Relaxed structures: In0.3125Ga0.6875As0.125Sb0.875/AlAs0.125Sb0.875 on GaSb(001)

Each layer is strained to the substrate's lattice, and an alloy is one quasirandom cell.

A superlattice of the two layers (Al24As7Ga15In9Sb41), relaxed in r2SCAN:
96
Lattice="8.6394 0 0 0 8.6394 0 0 0 37.0615" pbc="T T T"
Ga 4.322 4.237 0.646
Ga 4.337 0.074 0.682
Ga 8.632 4.362 0.703
In 8.605 8.599 0.822
Sb 2.168 4.325 2.164
Sb 6.467 4.398 2.256
Sb 2.288 8.63 2.306
Sb 6.334 8.541 2.403
In 2.144 2.206 3.928
In 6.495 2.182 3.955
In 2.277 6.425 3.987
Ga 6.365 6.437 4.007
As 4.402 6.385 5.544
Sb 4.304 2.256 5.624
Sb 8.573 6.484 5.557
Sb 0.018 2.127 5.697
Ga 8.631 4.342 7.114
Ga 4.332 4.436 7.052
In 4.25 8.535 7.118
Ga 0.082 8.591 7.208
Sb 6.456 4.344 8.611
Sb 2.184 4.358 8.592
As 2.09 8.61 8.689
Sb 6.554 8.62 8.713
Ga 2.162 2.097 10.079
Ga 6.464 2.193 10.149
Ga 2.149 6.55 10.096
Ga 6.472 6.45 10.182
Sb 0.009 6.405 11.624
Sb 4.314 2.142 11.681
Sb 8.634 2.25 11.65
Sb 4.296 6.492 11.661
Ga 4.317 4.333 13.2
Ga 4.333 8.62 13.219
Ga 8.627 4.361 13.254
In 8.603 8.618 13.272
Sb 2.173 4.354 14.72
Sb 6.447 4.425 14.813
Sb 2.262 8.61 14.802
Sb 6.354 8.526 14.895
In 2.186 2.188 16.424
In 6.453 2.165 16.455
In 2.258 6.455 16.545
Ga 6.359 6.474 16.557
Sb 0.019 2.134 18.143
As 4.391 6.49 18.113
Sb 8.556 6.494 18.099
Sb 4.302 2.163 18.19
Al 4.338 4.454 19.528
Al 8.627 4.314 19.62
Al 4.248 8.524 19.582
Al 0.103 8.633 19.702
Sb 2.199 4.342 21.09
Sb 6.446 4.314 21.128
As 2.216 8.62 21.074
Sb 6.452 8.638 21.101
Al 2.286 2.058 22.54
Al 2.176 6.589 22.526
Al 6.48 6.486 22.627
Al 6.349 2.145 22.668
Sb 0.026 2.142 24.026
As 4.288 2.137 24.078
Sb 0.033 6.499 24.097
Sb 4.301 6.492 24.115
Al 4.317 0.109 25.546
Al 4.303 4.203 25.524
Al 0.006 0.022 25.617
Al 0.021 4.3 25.591
Sb 2.177 0.02 27.122
Sb 6.467 0.024 27.118
Sb 2.179 4.298 27.123
Sb 6.467 4.298 27.121
Al 2.172 6.482 28.648
Al 6.49 2.143 28.699
Al 2.157 2.157 28.675
Al 6.473 6.499 28.671
Sb 0.022 2.139 30.236
Sb 4.306 2.129 30.211
Sb 0.022 6.503 30.238
Sb 4.304 6.513 30.218
Al 4.311 4.314 31.689
Al 0.118 0.022 31.845
Al 4.216 0.01 31.817
Al 0.013 4.304 31.758
Sb 6.444 4.284 33.245
As 2.186 0.04 33.291
Sb 6.468 0.03 33.263
Sb 2.2 4.292 33.274
Al 6.456 6.472 34.725
Al 2.192 6.582 34.654
Al 2.271 2.073 34.805
Al 6.357 2.16 34.853
Sb 8.632 2.209 36.246
Sb 0.019 6.434 36.159
As 4.318 2.133 36.29
Sb 4.308 6.498 36.258
